Relaxed structures: P63mc AlN(10-10) on P42/mnm MnF2(100)

5 cells of AlN(10-10) on 5 of MnF2(100), with [1-21-3] along [01-1]; the film is strained by +3.4% and −0.2% in the plane and −0.9% along its normal. The learned potential PET-MAD placed the film on the substrate, for up to three pairs of terminations. DFT then relaxed up to 6 Å on each side of the interface, with the rest of the substrate held and the rest of the film rigid, and the same atoms of each slab alone.

The interface (70 Al, 80 F, 40 Mn and 70 N atoms), relaxed in r2SCAN+rVV10:
260
Lattice="3.2897 4.8354 0 -9.869 9.6708 0 0 0 50.4" pbc="T T F"
F 0 1.47 6.562
F -3.29 6.305 6.562
F 0 6.305 6.562
F -6.579 11.14 6.562
F -3.29 11.14 6.562
Mn -1.645 2.418 7.51
Mn 1.645 2.418 7.51
Mn -4.934 7.253 7.51
Mn -1.645 7.253 7.51
Mn -4.935 12.089 7.51
F -3.29 3.366 8.458
F 0 3.366 8.458
F -6.579 8.201 8.458
F -3.29 8.201 8.458
F -6.579 13.037 8.458
F -4.934 5.784 8.98
F -1.645 5.784 8.98
F 1.645 5.784 8.98
F -8.224 10.619 8.98
F -4.934 10.619 8.98
Mn 0 0 9.928
Mn -3.29 4.835 9.928
Mn 0 4.835 9.928
Mn -6.579 9.671 9.928
Mn -3.29 9.671 9.928
F -1.645 3.887 10.876
F 1.645 3.887 10.876
F -8.224 8.723 10.876
F -4.935 8.723 10.876
F -1.645 8.723 10.876
F 0 1.47 11.397
F -3.29 6.305 11.397
F 0 6.305 11.397
F -6.579 11.14 11.397
F -3.29 11.14 11.397
Mn -1.645 2.418 12.345
Mn 1.645 2.418 12.345
Mn -4.934 7.253 12.345
Mn -1.645 7.253 12.345
Mn -4.935 12.089 12.345
F -3.29 3.366 13.293
F 0 3.366 13.293
F -6.579 8.201 13.293
F -3.29 8.201 13.293
F -6.579 13.037 13.293
F -4.934 5.784 13.815
F -1.645 5.784 13.815
F 1.645 5.784 13.815
F -8.224 10.619 13.815
F -4.934 10.619 13.815
Mn 0 0 14.763
Mn -3.29 4.835 14.763
Mn 0 4.835 14.763
Mn -6.579 9.671 14.763
Mn -3.29 9.671 14.763
F -1.645 3.887 15.711
F 1.645 3.887 15.711
F -8.224 8.723 15.711
F -4.935 8.723 15.711
F -1.645 8.723 15.711
F 0 1.47 16.233
F -3.29 6.305 16.233
F 0 6.305 16.233
F -6.579 11.14 16.233
F -3.29 11.14 16.233
Mn -1.645 2.418 17.181
Mn 1.645 2.418 17.181
Mn -4.934 7.253 17.181
Mn -1.645 7.253 17.181
Mn -4.935 12.089 17.181
F -3.29 3.366 18.129
F 0 3.366 18.129
F -6.579 8.201 18.129
F -3.29 8.201 18.129
F -6.579 13.037 18.129
F -4.934 5.784 18.651
F -1.645 5.784 18.651
F 1.645 5.784 18.651
F -8.224 10.619 18.651
F -4.934 10.619 18.651
Mn 0 0 19.599
Mn -3.29 4.835 19.599
Mn 0 4.835 19.599
Mn -6.579 9.671 19.599
Mn -3.29 9.671 19.599
F -1.599 8.534 20.339
F 1.654 3.766 20.367
F -8.22 8.622 20.36
F -1.672 3.826 20.525
F -4.94 8.743 20.543
F -3.552 6.324 20.997
F -0.007 1.406 21.146
F -6.493 11.124 21.119
F 0.133 6.211 21.17
F -3.286 11.022 21.486
Mn -1.719 6.993 21.751
Mn -8.184 12.05 21.91
Mn -4.976 12.292 22.05
Mn -1.578 2.467 22.154
Mn -4.979 7.523 22.249
F -3.014 8.364 22.448
F 0.12 3.606 22.584
F -6.826 8.736 22.711
F -6.614 13.383 22.695
F -1.978 5.254 22.934
F -0.119 7.696 23.313
F 1.787 5.685 23.625
F -4.694 5.856 23.585
Mn -3.276 9.913 23.704
Mn -0.128 5.213 23.887
F -4.777 11.311 23.943
F -7.707 11.467 23.857
F -4.865 8.69 24.081
Mn -6.433 9.945 24.54
Mn 2.584 3.828 24.653
Mn -3.404 4.557 24.658
F -0.105 3.26 25.03
F -2.443 8.523 25.043
F -8.577 9.245 25.093
F -1.578 5.658 25.259
N 2.125 3.597 26.639
N -6.478 10.313 26.636
Al 0.357 2.938 26.699
N -3.788 4.55 26.694
N 0.764 6.482 26.734
N -5.17 7.42 26.773
Al -2.212 8.662 26.778
Al -8.197 9.624 26.787
Al -0.91 5.814 26.892
Al -6.796 6.762 26.969
N 0.458 1.204 27.476
Al -2.599 3.317 27.519
Al 1.968 5.304 27.483
Al -3.934 6.247 27.507
Al -5.264 9.112 27.484
N -3.501 9.842 27.517
Al -6.594 12.007 27.475
N -4.835 12.748 27.55
N -0.853 4.076 27.583
N -2.187 6.995 27.593
N 1.473 5.033 29.333
N -4.472 5.985 29.347
N -5.795 8.916 29.335
Al -8.879 11.088 29.32
N -7.111 11.801 29.31
N -3.153 3.109 29.356
Al -0.294 4.308 29.36
Al -1.62 7.221 29.376
Al -7.552 8.185 29.366
Al -2.935 10.092 29.36
N -0.189 2.616 30.2
Al -3.265 4.788 30.204
N -1.501 5.524 30.205
Al 1.332 6.721 30.197
Al -4.602 7.681 30.192
N -2.841 8.419 30.208
N -8.752 9.397 30.185
Al -5.916 10.592 30.193
N -4.142 11.321 30.188
Al -7.226 13.488 30.191
Al 0.349 2.854 31.993
N 2.112 3.586 32.002
N -3.809 4.553 32.002
Al -0.967 5.755 31.993
N 0.796 6.487 32.002
N -5.125 7.455 32.002
Al -2.283 8.656 31.993
Al -8.204 9.624 31.993
N -6.441 10.356 32.002
Al -3.598 11.558 31.993
N 0.468 1.168 32.858
Al -2.611 3.338 32.868
N -0.848 4.07 32.858
Al 1.995 5.272 32.868
Al -3.927 6.239 32.868
N -2.164 6.971 32.858
N -8.085 7.938 32.858
Al -5.243 9.14 32.868
N -3.48 9.872 32.858
Al -6.559 12.041 32.868
N -3.151 3.103 34.664
Al -0.309 4.305 34.655
N 1.454 5.037 34.664
N -4.467 6.004 34.664
Al -1.625 7.206 34.655
Al -7.546 8.173 34.655
N -5.783 8.905 34.664
Al -2.94 10.107 34.655
Al -8.862 11.074 34.655
N -7.099 11.806 34.664
N -0.19 2.619 35.52
Al -3.269 4.788 35.53
N -1.506 5.52 35.52
Al 1.337 6.722 35.53
Al -4.585 7.69 35.53
N -2.822 8.421 35.52
N -8.743 9.389 35.52
Al -5.901 10.591 35.53
N -4.138 11.323 35.52
Al -7.216 13.492 35.53
Al 0.349 2.854 37.317
N 2.112 3.586 37.326
N -3.809 4.553 37.326
Al -0.967 5.755 37.317
N 0.796 6.487 37.326
N -5.125 7.455 37.326
Al -2.283 8.656 37.317
Al -8.204 9.624 37.317
N -6.441 10.356 37.326
Al -3.598 11.558 37.317
N 0.468 1.168 38.182
Al -2.611 3.338 38.192
N -0.848 4.07 38.182
Al 1.995 5.272 38.192
Al -3.927 6.239 38.192
N -2.164 6.971 38.182
N -8.085 7.938 38.182
Al -5.243 9.14 38.192
N -3.48 9.872 38.182
Al -6.559 12.041 38.192
N -3.158 3.099 39.993
Al -0.323 4.3 39.986
N 1.448 5.033 39.993
N -4.474 6 39.993
Al -1.639 7.201 39.986
Al -7.56 8.168 39.986
N -5.79 8.901 39.993
Al -2.955 10.102 39.986
Al -8.876 11.07 39.986
N -7.106 11.803 39.993
N -0.193 2.619 40.832
Al -3.259 4.793 40.809
N -1.509 5.52 40.832
Al 1.347 6.727 40.809
Al -4.575 7.694 40.809
N -2.824 8.421 40.832
N -8.746 9.389 40.832
Al -5.891 10.595 40.809
N -4.14 11.323 40.832
Al -7.207 13.497 40.809
Al 0.315 2.843 42.71
N 2.084 3.569 42.665
N -3.838 4.536 42.665
Al -1 5.744 42.71
N 0.768 6.47 42.665
N -5.153 7.438 42.665
Al -2.316 8.645 42.71
Al -8.238 9.612 42.71
N -6.469 10.339 42.665
Al -3.632 11.546 42.71
Al -2.507 3.383 43.251
Al 2.098 5.317 43.251
Al -3.823 6.284 43.251
Al -5.139 9.186 43.251
Al -6.455 12.087 43.251
N 0.435 1.154 43.428
N -0.881 4.055 43.428
N -2.196 6.957 43.428
N -3.512 9.858 43.428
N -4.828 12.759 43.428

The strained slab of P63mc AlN(10-10) alone (70 Al and 70 N atoms), relaxed in r2SCAN+rVV10:
140
Lattice="3.2897 4.8354 0 -9.869 9.6708 0 0 0 30.24" pbc="T T F"
N -3.14 4.62 6.781
N 1.465 6.554 6.782
N -4.456 7.521 6.781
N -5.772 10.422 6.781
N -7.088 13.324 6.781
Al 1.157 2.979 6.958
Al -0.159 5.88 6.958
Al -6.08 6.847 6.958
Al -1.475 8.781 6.958
Al -7.396 9.748 6.958
Al -1.946 3.407 7.496
Al 2.659 5.341 7.496
Al -3.262 6.308 7.496
Al -4.578 9.209 7.496
Al -5.894 12.11 7.496
N -0.175 4.131 7.552
N -1.491 7.032 7.552
N -7.412 7.999 7.552
N -2.807 9.934 7.552
N -8.728 10.901 7.552
N -2.454 3.183 9.378
Al 0.401 4.389 9.396
N 2.151 5.117 9.378
N -3.77 6.084 9.378
Al -0.915 7.291 9.396
Al -6.836 8.258 9.396
N -5.085 8.986 9.378
Al -2.231 10.192 9.396
Al -8.152 11.159 9.396
N -6.402 11.887 9.378
Al -1.267 1.964 10.219
N 0.505 2.696 10.218
Al -2.583 4.865 10.219
N -0.811 5.598 10.218
Al -3.899 7.766 10.219
N -2.127 8.499 10.218
N -8.049 9.465 10.218
Al -5.215 10.668 10.219
N -3.443 11.4 10.218
Al -6.531 13.569 10.219
Al 1.049 2.936 12.021
N -3.109 4.635 12.03
Al -0.266 5.837 12.021
N 1.497 6.569 12.03
Al -6.188 6.804 12.021
N -4.425 7.536 12.03
Al -1.582 8.738 12.021
Al -7.504 9.705 12.021
N -5.741 10.438 12.03
N -7.057 13.339 12.03
Al -1.911 3.419 12.895
N -0.148 4.151 12.886
Al 2.695 5.354 12.895
Al -3.227 6.321 12.895
N -1.464 7.053 12.886
N -7.385 8.02 12.886
Al -4.542 9.222 12.895
N -2.78 9.954 12.886
N -8.701 10.921 12.886
Al -5.858 12.123 12.895
N -2.451 3.184 14.692
Al 0.392 4.386 14.682
N 2.155 5.119 14.692
N -3.767 6.086 14.692
Al -0.924 7.288 14.682
Al -6.846 8.255 14.682
N -5.083 8.987 14.692
Al -2.24 10.189 14.682
Al -8.162 11.156 14.682
N -6.399 11.888 14.692
N 0.51 2.701 15.548
N -0.806 5.602 15.548
N -2.122 8.503 15.548
N -8.043 9.47 15.548
N -3.438 11.405 15.548
Al -1.253 1.969 15.557
Al -2.569 4.87 15.557
Al -3.885 7.771 15.557
Al -5.2 10.672 15.557
Al -6.516 13.574 15.557
Al 1.049 2.936 17.344
Al -0.266 5.837 17.344
Al -6.188 6.804 17.344
Al -1.582 8.738 17.344
Al -7.504 9.705 17.344
N -3.109 4.635 17.354
N 1.497 6.569 17.354
N -4.425 7.536 17.354
N -5.741 10.438 17.354
N -7.057 13.339 17.354
Al -1.911 3.419 18.219
N -0.148 4.151 18.21
Al 2.695 5.354 18.219
Al -3.227 6.321 18.219
N -1.464 7.053 18.21
N -7.385 8.02 18.21
Al -4.542 9.222 18.219
N -2.78 9.954 18.21
N -8.701 10.921 18.21
Al -5.858 12.123 18.219
N -2.458 3.181 20.02
Al 0.377 4.382 20.014
N 2.148 5.115 20.02
N -3.774 6.082 20.02
Al -0.939 7.283 20.014
Al -6.86 8.25 20.014
N -5.09 8.983 20.02
Al -2.254 10.184 20.014
Al -8.176 11.151 20.014
N -6.405 11.884 20.02
Al -1.243 1.973 20.837
Al -2.559 4.875 20.837
Al -3.875 7.776 20.837
Al -5.191 10.677 20.837
Al -6.506 13.578 20.837
N 0.507 2.701 20.86
N -0.808 5.602 20.86
N -2.124 8.503 20.86
N -8.046 9.47 20.86
N -3.44 11.405 20.86
Al 1.016 2.924 22.738
N -3.137 4.618 22.693
Al -0.3 5.825 22.738
N 1.468 6.552 22.693
Al -6.222 6.793 22.738
N -4.453 7.519 22.693
Al -1.616 8.727 22.738
Al -7.538 9.694 22.738
N -5.769 10.421 22.693
N -7.085 13.322 22.693
Al -0.491 0.564 23.279
Al -1.807 3.465 23.279
Al -3.123 6.366 23.279
Al -4.439 9.267 23.279
Al -5.754 12.169 23.279
N -0.18 4.137 23.455
N -1.496 7.038 23.455
N -7.418 8.005 23.455
N -2.812 9.94 23.455
N -8.733 10.907 23.455
